Relaxed structures from a DFT study of Re at the Σ11 (332)[1-10] symmetric tilt grain boundary in bcc Mo

They can include metastable forms and reference structures, such as a clean host or a free molecule. Learned potentials proposed many of the starting structures, and made any amorphous part.

A periodic cell (Mo151Re), relaxed in r2SCAN with the first 24 atoms held:
152
Lattice="8.9117 5.225 0 -8.9117 5.225 0 0 0 25.9668" pbc="T T T"
Mo 0 1.098 0.653
Mo -4.456 6.323 0.653
Mo 0 6.323 0.653
Mo 4.456 6.323 0.653
Mo -6.684 4.911 0.96
Mo -2.228 4.911 0.96
Mo 2.228 4.911 0.96
Mo 6.684 4.911 0.96
Mo -4.456 3.46 1.868
Mo 0 3.46 1.868
Mo 4.456 3.46 1.868
Mo 0 8.685 1.868
Mo 0 0.848 24.099
Mo -4.456 6.073 24.099
Mo 0 6.073 24.099
Mo 4.456 6.073 24.099
Mo -2.228 2.299 25.007
Mo 2.228 2.299 25.007
Mo -2.228 7.524 25.007
Mo 2.228 7.524 25.007
Mo -4.456 3.711 25.314
Mo 0 3.711 25.314
Mo 4.456 3.711 25.314
Mo 0 8.936 25.314
Mo -2.228 2.028 2.454
Mo 2.227 2.029 2.455
Mo -2.228 7.254 2.455
Mo 2.227 7.253 2.454
Mo 0.001 0.585 3.149
Mo -4.455 5.81 3.149
Mo 0.001 5.81 3.149
Mo 4.457 5.809 3.15
Mo -6.683 4.4 3.785
Mo -2.227 4.4 3.786
Mo 2.228 4.4 3.785
Mo 6.685 4.4 3.785
Mo -4.455 2.968 4.494
Mo 0.001 2.968 4.494
Mo 4.456 2.968 4.494
Mo 0.001 8.193 4.494
Mo -2.224 1.544 5.143
Mo 2.23 1.543 5.141
Mo -2.223 6.769 5.141
Mo 2.231 6.769 5.143
Mo 0.002 0.113 5.82
Mo -4.454 5.338 5.82
Mo 0.002 5.338 5.82
Mo 4.458 5.339 5.82
Mo -2.225 3.911 6.493
Mo 2.23 3.912 6.493
Mo -2.223 9.137 6.493
Mo 2.231 9.136 6.493
Mo 0.005 2.486 7.165
Mo -4.451 7.712 7.158
Mo 0.005 7.71 7.165
Mo 4.461 7.709 7.163
Mo -6.681 6.28 7.844
Mo -2.224 6.28 7.844
Mo 2.229 6.277 7.844
Mo 6.69 6.277 7.844
Mo -4.45 4.856 8.488
Mo 0.003 4.858 8.494
Mo 4.462 4.856 8.489
Mo 0.009 10.083 8.494
Mo -2.225 3.422 9.2
Mo 2.233 3.421 9.203
Mo -2.221 8.646 9.202
Mo 2.238 8.647 9.2
Mo 0.007 2.018 9.838
Mo -4.451 7.239 9.823
Mo 0.004 7.243 9.838
Mo 4.462 7.226 9.831
Mo -6.666 5.801 10.539
Mo -2.231 5.801 10.539
Mo 2.234 5.79 10.534
Mo 6.691 5.79 10.534
Mo -4.448 4.359 11.108
Mo 0 4.367 11.111
Mo 4.464 4.35 11.109
Mo 0.016 9.592 11.111
Mo -2.229 2.913 12.028
Mo 2.238 8.139 12.028
Mo 2.247 2.893 12.055
Mo -2.237 8.118 12.054
Mo 0.005 1.507 12.331
Re -4.451 6.713 12.318
Mo 0.004 6.732 12.331
Mo 4.46 6.728 12.328
Mo -4.458 4.148 13.628
Mo -0.001 4.13 13.633
Mo 4.454 4.124 13.629
Mo -0.004 9.356 13.633
Mo -6.676 5.56 13.948
Mo -2.237 5.56 13.949
Mo 2.224 5.547 13.955
Mo 6.686 5.547 13.955
Mo 0 1.776 14.848
Mo -4.459 7.004 14.833
Mo -0.006 7.001 14.848
Mo 4.453 6.996 14.844
Mo -2.233 3.207 15.432
Mo 2.227 3.203 15.443
Mo -2.232 8.428 15.443
Mo 2.229 8.432 15.432
Mo -4.457 4.65 16.128
Mo -0.004 4.649 16.131
Mo 4.455 4.646 16.129
Mo 0.001 9.873 16.131
Mo -6.683 6.058 16.767
Mo -2.234 6.058 16.767
Mo 2.224 6.056 16.767
Mo 6.682 6.056 16.767
Mo -0.001 2.261 17.475
Mo -4.456 7.49 17.481
Mo 0 7.487 17.475
Mo 4.455 7.487 17.473
Mo -2.231 3.684 18.123
Mo 2.226 3.686 18.126
Mo -2.23 8.911 18.126
Mo 2.227 8.909 18.123
Mo -4.457 5.112 18.802
Mo -0.001 5.112 18.802
Mo 4.455 5.114 18.802
Mo 0 10.336 18.802
Mo -2.229 1.313 19.474
Mo 2.226 1.312 19.475
Mo -2.228 6.537 19.475
Mo 2.227 6.538 19.474
Mo -4.457 2.738 20.146
Mo -0.002 2.738 20.146
Mo 4.454 2.738 20.145
Mo -0.001 7.963 20.147
Mo -6.684 4.166 20.824
Mo -2.229 4.165 20.824
Mo 2.228 4.165 20.825
Mo 6.683 4.165 20.825
Mo -0.002 0.363 21.473
Mo -4.458 5.588 21.473
Mo -0.002 5.588 21.473
Mo 4.454 5.587 21.472
Mo -2.228 1.793 22.181
Mo 2.228 1.793 22.181
Mo -2.228 7.018 22.181
Mo 2.228 7.018 22.181
Mo -4.457 3.201 22.818
Mo -0.001 3.201 22.818
Mo 4.455 3.201 22.819
Mo -0.001 8.425 22.818
Mo -6.685 4.647 23.513
Mo -2.229 4.647 23.512
Mo 2.227 4.647 23.512
Mo 6.683 4.647 23.512

A periodic cell (Mo151Re), relaxed in r2SCAN with the first 24 atoms held:
152
Lattice="8.9117 5.225 0 -8.9117 5.225 0 0 0 25.9668" pbc="T T T"
Mo 0 1.098 0.653
Mo -4.456 6.323 0.653
Mo 0 6.323 0.653
Mo 4.456 6.323 0.653
Mo -6.684 4.911 0.96
Mo -2.228 4.911 0.96
Mo 2.228 4.911 0.96
Mo 6.684 4.911 0.96
Mo -4.456 3.46 1.868
Mo 0 3.46 1.868
Mo 4.456 3.46 1.868
Mo 0 8.685 1.868
Mo 0 0.848 24.099
Mo -4.456 6.073 24.099
Mo 0 6.073 24.099
Mo 4.456 6.073 24.099
Mo -2.228 2.299 25.007
Mo 2.228 2.299 25.007
Mo -2.228 7.524 25.007
Mo 2.228 7.524 25.007
Mo -4.456 3.711 25.314
Mo 0 3.711 25.314
Mo 4.456 3.711 25.314
Mo 0 8.936 25.314
Mo -2.228 2.027 2.454
Mo 2.227 2.026 2.454
Mo -2.228 7.251 2.454
Mo 2.227 7.252 2.454
Mo 0.001 0.583 3.15
Mo -4.455 5.808 3.149
Mo 0.001 5.808 3.15
Mo 4.457 5.808 3.149
Mo -6.683 4.397 3.785
Mo -2.227 4.397 3.786
Mo 2.228 4.397 3.784
Mo 6.685 4.397 3.784
Mo -4.455 2.964 4.494
Mo 0.001 2.964 4.494
Mo 4.457 2.963 4.492
Mo 0.001 8.189 4.494
Mo -2.223 1.54 5.142
Mo 2.231 1.539 5.142
Mo -2.224 6.764 5.143
Mo 2.231 6.765 5.143
Mo 0.002 0.109 5.82
Mo -4.454 5.332 5.819
Mo 0.003 5.334 5.82
Mo 4.458 5.335 5.816
Mo -2.222 3.905 6.493
Mo 2.23 3.905 6.491
Mo -2.223 9.13 6.491
Mo 2.229 9.13 6.493
Mo 0.008 2.48 7.167
Mo -4.45 7.701 7.161
Mo 0.003 7.705 7.167
Mo 4.461 7.705 7.163
Mo -6.68 6.269 7.844
Mo -2.224 6.27 7.844
Mo 2.23 6.271 7.846
Mo 6.689 6.271 7.846
Mo -4.45 4.84 8.488
Mo 4.462 4.849 8.473
Mo 0.009 4.851 8.494
Mo 0.003 10.076 8.494
Mo -2.22 3.411 9.204
Mo 2.24 3.414 9.2
Mo -2.227 8.639 9.2
Mo 2.234 8.636 9.204
Mo 0.01 2.011 9.838
Mo -4.45 7.222 9.826
Mo 0.001 7.236 9.838
Mo 4.462 7.224 9.829
Mo -6.676 5.789 10.534
Mo -2.221 5.789 10.533
Mo 2.249 5.775 10.539
Mo 6.677 5.775 10.539
Mo -4.448 4.348 11.11
Re 4.463 4.335 11.069
Mo 0.012 4.357 11.108
Mo 0.003 9.582 11.108
Mo -2.231 2.901 12.042
Mo 2.243 2.915 12.042
Mo -2.233 8.14 12.042
Mo 2.24 8.126 12.041
Mo 0.001 1.503 12.33
Mo -4.452 6.734 12.319
Mo 0.007 6.728 12.33
Mo 4.46 6.7 12.321
Mo -4.458 4.15 13.631
Mo -0.002 4.14 13.635
Mo 4.454 4.159 13.601
Mo -0.001 9.364 13.635
Mo -6.682 5.564 13.954
Mo -2.231 5.564 13.954
Mo 2.217 5.569 13.985
Mo 6.693 5.569 13.986
Mo 0 1.788 14.846
Mo -4.459 7.027 14.833
Mo -0.005 7.013 14.846
Mo 4.453 7.016 14.834
Mo -2.23 3.216 15.439
Mo 2.231 3.217 15.436
Mo -2.235 8.441 15.437
Mo 2.226 8.441 15.439
Mo -4.457 4.66 16.129
Mo -0.004 4.656 16.134
Mo 4.455 4.659 16.131
Mo 0.001 9.881 16.134
Mo -6.684 6.067 16.767
Mo -2.233 6.067 16.766
Mo 2.227 6.067 16.769
Mo 6.68 6.067 16.769
Mo 0 2.271 17.476
Mo -4.457 7.498 17.473
Mo -0.002 7.495 17.476
Mo 4.455 7.498 17.474
Mo -2.231 3.693 18.126
Mo 2.226 3.693 18.125
Mo -2.23 8.918 18.125
Mo 2.227 8.919 18.126
Mo -4.457 5.12 18.801
Mo -0.001 5.119 18.803
Mo 4.455 5.12 18.8
Mo -0.001 10.344 18.803
Mo -2.23 1.32 19.475
Mo 2.227 1.319 19.474
Mo -2.23 6.544 19.474
Mo 2.227 6.545 19.475
Mo -4.457 2.743 20.146
Mo -0.002 2.744 20.147
Mo 4.454 2.744 20.146
Mo -0.002 7.969 20.147
Mo -6.684 4.171 20.825
Mo -2.229 4.171 20.825
Mo 2.228 4.17 20.825
Mo 6.683 4.17 20.825
Mo -0.002 0.367 21.473
Mo -4.458 5.592 21.473
Mo -0.002 5.592 21.473
Mo 4.454 5.592 21.474
Mo -2.228 1.796 22.181
Mo 2.228 1.797 22.182
Mo -2.228 7.022 22.182
Mo 2.228 7.021 22.181
Mo -4.457 3.203 22.819
Mo -0.001 3.203 22.818
Mo 4.455 3.203 22.818
Mo -0.001 8.428 22.818
Mo -6.685 4.648 23.512
Mo -2.229 4.649 23.512
Mo 2.227 4.649 23.513
Mo 6.683 4.649 23.512

A periodic cell (Mo151Re), relaxed in r2SCAN with the first 24 atoms held:
152
Lattice="8.9117 5.225 0 -8.9117 5.225 0 0 0 25.9668" pbc="T T T"
Mo 0 1.098 0.653
Mo -4.456 6.323 0.653
Mo 0 6.323 0.653
Mo 4.456 6.323 0.653
Mo -6.684 4.911 0.96
Mo -2.228 4.911 0.96
Mo 2.228 4.911 0.96
Mo 6.684 4.911 0.96
Mo -4.456 3.46 1.868
Mo 0 3.46 1.868
Mo 4.456 3.46 1.868
Mo 0 8.685 1.868
Mo 0 0.848 24.099
Mo -4.456 6.073 24.099
Mo 0 6.073 24.099
Mo 4.456 6.073 24.099
Mo -2.228 2.299 25.007
Mo 2.228 2.299 25.007
Mo -2.228 7.524 25.007
Mo 2.228 7.524 25.007
Mo -4.456 3.711 25.314
Mo 0 3.711 25.314
Mo 4.456 3.711 25.314
Mo 0 8.936 25.314
Mo -2.228 2.032 2.454
Mo 2.227 2.032 2.455
Mo -2.228 7.256 2.457
Mo 2.227 7.257 2.455
Mo 0.001 0.588 3.15
Mo -4.457 5.813 3.148
Mo 0.002 5.813 3.148
Mo 4.457 5.813 3.15
Mo -6.682 4.405 3.786
Mo -2.227 4.404 3.785
Mo 2.228 4.405 3.787
Mo 6.684 4.406 3.784
Mo -4.455 2.974 4.494
Mo 0 2.974 4.494
Mo 4.456 2.974 4.495
Mo 0.002 8.199 4.495
Mo -2.224 1.55 5.142
Mo 2.231 1.551 5.143
Mo -2.224 6.777 5.135
Mo 2.232 6.777 5.143
Mo 0.003 0.122 5.82
Mo -4.451 5.349 5.823
Mo -0.001 5.349 5.823
Mo 4.457 5.347 5.82
Mo -6.677 3.924 6.495
Mo -2.225 3.921 6.494
Mo 2.228 3.924 6.495
Mo -2.224 9.143 6.495
Mo 0.004 2.496 7.165
Mo -4.451 7.722 7.164
Mo 0.006 7.722 7.164
Mo 4.463 7.721 7.165
Mo -6.68 6.294 7.845
Mo 2.231 6.294 7.845
Mo 6.688 6.284 7.84
Mo -2.225 6.291 7.853
Mo -4.448 4.872 8.492
Mo 0.004 4.872 8.491
Mo 4.459 4.869 8.492
Mo 0.009 10.094 8.492
Mo -2.221 3.436 9.194
Mo 2.227 3.442 9.204
Mo -2.221 8.658 9.201
Mo 2.242 8.667 9.204
Mo 0.005 2.03 9.835
Mo -4.455 7.258 9.834
Mo 0.01 7.258 9.834
Mo 4.462 7.255 9.834
Mo -6.671 5.812 10.538
Re -2.22 5.827 10.495
Mo 2.229 5.811 10.538
Mo 6.691 5.813 10.525
Mo -4.426 4.387 11.114
Mo -0.015 4.386 11.115
Mo 4.463 4.386 11.117
Mo 0.008 9.61 11.118
Mo 2.241 2.92 12.025
Mo -2.223 2.953 11.998
Mo 2.224 8.145 12.026
Mo -2.224 8.163 12.005
Mo 0 1.521 12.331
Mo -4.421 6.735 12.325
Mo -0.025 6.734 12.325
Mo 4.467 6.746 12.33
Mo -4.474 4.116 13.63
Mo 0.015 4.115 13.63
Mo 4.453 4.119 13.633
Mo -0.002 9.344 13.633
Mo -6.685 5.541 13.939
Mo -2.228 5.518 13.921
Mo 2.229 5.542 13.94
Mo 6.683 5.535 13.933
Mo -4.463 6.981 14.848
Mo 0.003 6.982 14.848
Mo -0.001 1.755 14.855
Mo 4.452 6.98 14.854
Mo -2.23 3.191 15.426
Mo 2.227 3.189 15.439
Mo -2.23 8.409 15.43
Mo 2.226 8.414 15.439
Mo -4.456 4.634 16.129
Mo -0.002 4.634 16.13
Mo 4.457 4.633 16.129
Mo -0.002 9.858 16.13
Mo -6.686 6.042 16.768
Mo -2.23 6.042 16.76
Mo 2.225 6.043 16.768
Mo 6.681 6.042 16.766
Mo -0.001 2.25 17.475
Mo -4.455 7.474 17.474
Mo -0.001 7.474 17.474
Mo 4.457 7.474 17.475
Mo -2.23 3.673 18.122
Mo 2.227 3.673 18.124
Mo -2.23 8.897 18.122
Mo 2.226 8.898 18.124
Mo -4.456 5.102 18.799
Mo -0.002 5.102 18.799
Mo 4.455 5.101 18.801
Mo -0.001 10.326 18.801
Mo -6.685 6.528 19.474
Mo -2.229 6.527 19.473
Mo 2.227 6.528 19.474
Mo 6.683 6.528 19.473
Mo -4.457 2.73 20.147
Mo -0.001 2.73 20.147
Mo 4.455 2.729 20.146
Mo -0.001 7.954 20.146
Mo -6.684 4.159 20.823
Mo -2.228 4.159 20.823
Mo 2.227 4.159 20.823
Mo 6.683 4.158 20.824
Mo -0.002 0.357 21.473
Mo -4.458 5.582 21.473
Mo -0.002 5.582 21.473
Mo 4.454 5.582 21.473
Mo -2.228 1.788 22.181
Mo 2.228 1.788 22.181
Mo -2.228 7.013 22.181
Mo 2.228 7.013 22.181
Mo -4.457 3.197 22.817
Mo -0.001 3.198 22.817
Mo 4.455 3.197 22.818
Mo -0.001 8.422 22.817
Mo -6.684 4.644 23.512
Mo -2.229 4.644 23.512
Mo 2.227 4.644 23.512
Mo 6.683 4.644 23.512

A periodic cell (Mo151Re), relaxed in r2SCAN with the first 24 atoms held:
152
Lattice="8.9117 5.225 0 -8.9117 5.225 0 0 0 25.9668" pbc="T T T"
Mo 0 1.098 0.653
Mo -4.456 6.323 0.653
Mo 0 6.323 0.653
Mo 4.456 6.323 0.653
Mo -6.684 4.911 0.96
Mo -2.228 4.911 0.96
Mo 2.228 4.911 0.96
Mo 6.684 4.911 0.96
Mo -4.456 3.46 1.868
Mo 0 3.46 1.868
Mo 4.456 3.46 1.868
Mo 0 8.685 1.868
Mo 0 0.848 24.099
Mo -4.456 6.073 24.099
Mo 0 6.073 24.099
Mo 4.456 6.073 24.099
Mo -2.228 2.299 25.007
Mo 2.228 2.299 25.007
Mo -2.228 7.524 25.007
Mo 2.228 7.524 25.007
Mo -4.456 3.711 25.314
Mo 0 3.711 25.314
Mo 4.456 3.711 25.314
Mo 0 8.936 25.314
Mo -2.228 2.032 2.454
Mo 2.228 2.031 2.455
Mo -2.228 7.255 2.455
Mo 2.227 7.256 2.455
Mo 0.002 0.588 3.149
Mo -4.455 5.812 3.149
Mo 0.001 5.813 3.149
Mo 4.456 5.813 3.149
Mo -6.683 4.405 3.786
Mo -2.227 4.404 3.786
Mo 2.228 4.405 3.786
Mo 6.685 4.405 3.781
Mo -4.456 2.972 4.494
Mo 0.002 2.973 4.494
Mo 4.458 2.974 4.495
Mo -0.001 8.199 4.495
Mo -2.225 1.548 5.143
Mo 2.235 1.552 5.145
Mo -2.224 6.774 5.143
Mo 2.228 6.777 5.144
Mo 0.002 0.121 5.821
Mo -4.452 5.346 5.821
Mo 0 5.346 5.821
Mo 4.458 5.346 5.821
Mo -6.682 3.923 6.493
Mo -2.224 3.912 6.492
Mo 2.233 3.923 6.494
Mo -2.224 9.143 6.498
Mo 0.007 2.493 7.165
Mo -4.445 7.723 7.168
Mo -0.001 7.722 7.168
Mo 4.46 7.718 7.165
Mo -6.676 6.294 7.843
Mo -2.224 6.292 7.844
Mo 2.227 6.294 7.843
Mo 6.687 6.281 7.846
Mo -4.45 4.869 8.489
Mo 0.007 4.869 8.489
Mo 4.465 4.867 8.49
Mo 0.004 10.092 8.489
Mo -2.221 3.437 9.198
Mo 2.237 3.437 9.2
Re -2.221 8.657 9.198
Mo 2.232 8.662 9.2
Mo 0.006 2.029 9.834
Mo -4.447 7.255 9.832
Mo 0.002 7.255 9.832
Mo 4.461 7.254 9.834
Mo -6.684 5.808 10.532
Mo -2.221 5.822 10.516
Mo 2.243 5.808 10.532
Mo 6.691 5.811 10.518
Mo -4.448 4.385 11.114
Mo 0.007 4.385 11.114
Mo 4.476 4.38 11.107
Mo -0.004 9.605 11.107
Mo -2.224 2.943 12.021
Mo 2.233 2.928 12.02
Mo -2.224 8.165 12.009
Mo 2.231 8.153 12.02
Mo -0.004 1.516 12.329
Mo -4.447 6.743 12.327
Mo 0.001 6.743 12.328
Mo 4.469 6.741 12.329
Mo -4.462 4.124 13.633
Mo 0 4.124 13.633
Mo 4.45 4.123 13.629
Mo 0 9.348 13.629
Mo -6.683 5.538 13.944
Mo -2.229 5.535 13.934
Mo 2.225 5.538 13.944
Mo 6.683 5.531 13.94
Mo -0.003 1.759 14.85
Mo -4.46 6.986 14.852
Mo -0.003 6.986 14.852
Mo 4.451 6.984 14.85
Mo -2.231 3.189 15.433
Mo 2.225 3.19 15.437
Mo -2.231 8.413 15.434
Mo 2.225 8.415 15.437
Mo -4.457 4.635 16.13
Mo -0.003 4.635 16.13
Mo 4.455 4.634 16.129
Mo -0.003 9.86 16.129
Mo -6.687 6.043 16.767
Mo -2.232 6.043 16.767
Mo 2.225 6.043 16.767
Mo 6.68 6.043 16.765
Mo -0.001 2.249 17.475
Mo -4.457 7.475 17.475
Mo -0.001 7.475 17.475
Mo 4.455 7.474 17.475
Mo -2.23 3.673 18.123
Mo 2.225 3.673 18.124
Mo -2.231 8.898 18.124
Mo 2.225 8.898 18.124
Mo -4.457 5.102 18.801
Mo -0.002 5.102 18.801
Mo 4.455 5.102 18.801
Mo -0.002 10.327 18.801
Mo -6.685 6.528 19.474
Mo -2.23 6.528 19.474
Mo 2.226 6.528 19.474
Mo 6.682 6.528 19.474
Mo -4.458 2.729 20.147
Mo -0.002 2.729 20.147
Mo 4.454 2.729 20.147
Mo -0.002 7.954 20.147
Mo -6.685 4.158 20.824
Mo -2.229 4.158 20.824
Mo 2.227 4.158 20.824
Mo 6.683 4.158 20.824
Mo -0.002 0.357 21.473
Mo -4.458 5.582 21.473
Mo -0.002 5.582 21.473
Mo 4.454 5.582 21.473
Mo -2.228 1.788 22.181
Mo 2.228 1.788 22.181
Mo -2.228 7.013 22.181
Mo 2.228 7.013 22.181
Mo -4.457 3.197 22.818
Mo -0.001 3.197 22.818
Mo 4.455 3.197 22.818
Mo -0.001 8.422 22.818
Mo -6.685 4.644 23.512
Mo -2.229 4.644 23.512
Mo 2.227 4.644 23.512
Mo 6.683 4.644 23.512

A periodic cell (Mo151Re), relaxed in r2SCAN with the first 24 atoms held:
152
Lattice="8.9117 5.225 0 -8.9117 5.225 0 0 0 25.9668" pbc="T T T"
Mo 0 1.098 0.653
Mo -4.456 6.323 0.653
Mo 0 6.323 0.653
Mo 4.456 6.323 0.653
Mo -6.684 4.911 0.96
Mo -2.228 4.911 0.96
Mo 2.228 4.911 0.96
Mo 6.684 4.911 0.96
Mo -4.456 3.46 1.868
Mo 0 3.46 1.868
Mo 4.456 3.46 1.868
Mo 0 8.685 1.868
Mo 0 0.848 24.099
Mo -4.456 6.073 24.099
Mo 0 6.073 24.099
Mo 4.456 6.073 24.099
Mo -2.228 2.299 25.007
Mo 2.228 2.299 25.007
Mo -2.228 7.524 25.007
Mo 2.228 7.524 25.007
Mo -4.456 3.711 25.314
Mo 0 3.711 25.314
Mo 4.456 3.711 25.314
Mo 0 8.936 25.314
Mo -2.228 2.031 2.455
Mo 2.227 2.031 2.454
Mo -2.228 7.256 2.454
Mo 2.227 7.256 2.455
Mo 0.001 0.587 3.149
Mo -4.455 5.812 3.148
Mo 0.001 5.812 3.149
Mo 4.457 5.813 3.149
Mo -6.683 4.404 3.785
Mo -2.228 4.404 3.785
Mo 2.228 4.404 3.785
Mo 6.685 4.404 3.785
Mo -4.455 2.972 4.493
Mo 0.001 2.973 4.494
Mo 4.456 2.973 4.491
Mo 0.001 8.198 4.494
Mo -2.223 1.549 5.142
Mo 2.232 1.55 5.142
Mo -2.225 6.775 5.141
Mo 2.23 6.774 5.142
Mo 0.005 0.122 5.822
Mo -4.454 5.344 5.821
Mo -0.002 5.347 5.822
Mo 4.458 5.345 5.821
Mo -6.678 3.919 6.494
Mo -2.227 3.919 6.493
Mo 2.231 3.919 6.493
Mo -2.224 9.144 6.493
Mo 0.007 2.495 7.165
Mo -4.451 7.72 7.16
Mo 0.003 7.72 7.165
Mo 4.461 7.711 7.163
Mo -6.675 6.291 7.846
Mo -2.23 6.291 7.846
Mo 2.231 6.286 7.843
Mo 6.687 6.287 7.843
Mo -4.45 4.872 8.492
Mo 0.001 4.869 8.49
Mo 4.462 4.859 8.49
Mo 0.01 10.094 8.49
Mo -2.222 3.435 9.198
Mo 2.241 3.43 9.2
Mo -2.229 8.655 9.2
Mo 2.235 8.659 9.198
Mo 0.006 2.026 9.833
Re -4.451 7.249 9.824
Mo 0.004 7.251 9.833
Mo 4.461 7.252 9.835
Mo -6.675 5.813 10.527
Mo -2.223 5.813 10.526
Mo 2.237 5.806 10.527
Mo 6.688 5.806 10.528
Mo -4.449 4.387 11.11
Mo 0.012 4.377 11.114
Mo 4.463 4.375 11.115
Mo 0.002 9.602 11.113
Mo -2.223 2.934 12.016
Mo 2.233 2.924 12.015
Mo -2.224 8.149 12.015
Mo 2.23 8.159 12.017
Mo 0.005 1.513 12.33
Mo -4.452 6.736 12.328
Mo 0.004 6.738 12.329
Mo 4.46 6.748 12.332
Mo -4.458 4.127 13.629
Mo 0.001 4.122 13.633
Mo 4.454 4.125 13.632
Mo -0.004 9.347 13.633
Mo -6.683 5.538 13.939
Mo -2.229 5.538 13.938
Mo 2.227 5.537 13.941
Mo 6.684 5.536 13.939
Mo -0.002 1.761 14.851
Mo -4.458 6.989 14.852
Mo -0.003 6.986 14.851
Mo 4.454 6.986 14.852
Mo -2.23 3.192 15.435
Mo 2.226 3.192 15.436
Mo -2.229 8.417 15.435
Mo 2.227 8.417 15.435
Mo -4.457 4.637 16.13
Mo -0.001 4.637 16.131
Mo 4.455 4.637 16.131
Mo -0.001 9.862 16.131
Mo -6.687 6.046 16.767
Mo -2.23 6.046 16.767
Mo 2.225 6.046 16.767
Mo 6.681 6.046 16.767
Mo 0 2.252 17.475
Mo -4.456 7.477 17.474
Mo 0 7.477 17.475
Mo 4.456 7.477 17.476
Mo -2.23 3.675 18.124
Mo 2.226 3.675 18.124
Mo -2.23 8.9 18.124
Mo 2.227 8.9 18.124
Mo -4.457 5.104 18.801
Mo -0.001 5.104 18.801
Mo 4.455 5.104 18.801
Mo -0.001 10.329 18.801
Mo 2.227 1.305 19.474
Mo -2.229 6.53 19.474
Mo 2.227 6.53 19.474
Mo 6.683 6.53 19.474
Mo -4.457 2.731 20.147
Mo -0.001 2.731 20.147
Mo 4.455 2.731 20.147
Mo -0.001 7.956 20.147
Mo -6.684 4.16 20.824
Mo -2.228 4.16 20.824
Mo 2.228 4.16 20.824
Mo 6.684 4.16 20.824
Mo -0.002 0.358 21.473
Mo -4.458 5.583 21.473
Mo -0.002 5.583 21.473
Mo 4.454 5.583 21.473
Mo -2.228 1.789 22.181
Mo 2.228 1.789 22.182
Mo -2.228 7.014 22.182
Mo 2.228 7.014 22.181
Mo -4.457 3.198 22.818
Mo -0.001 3.198 22.818
Mo 4.455 3.198 22.818
Mo -0.001 8.423 22.818
Mo -6.685 4.645 23.512
Mo -2.229 4.645 23.512
Mo 2.227 4.645 23.512
Mo 6.683 4.644 23.513
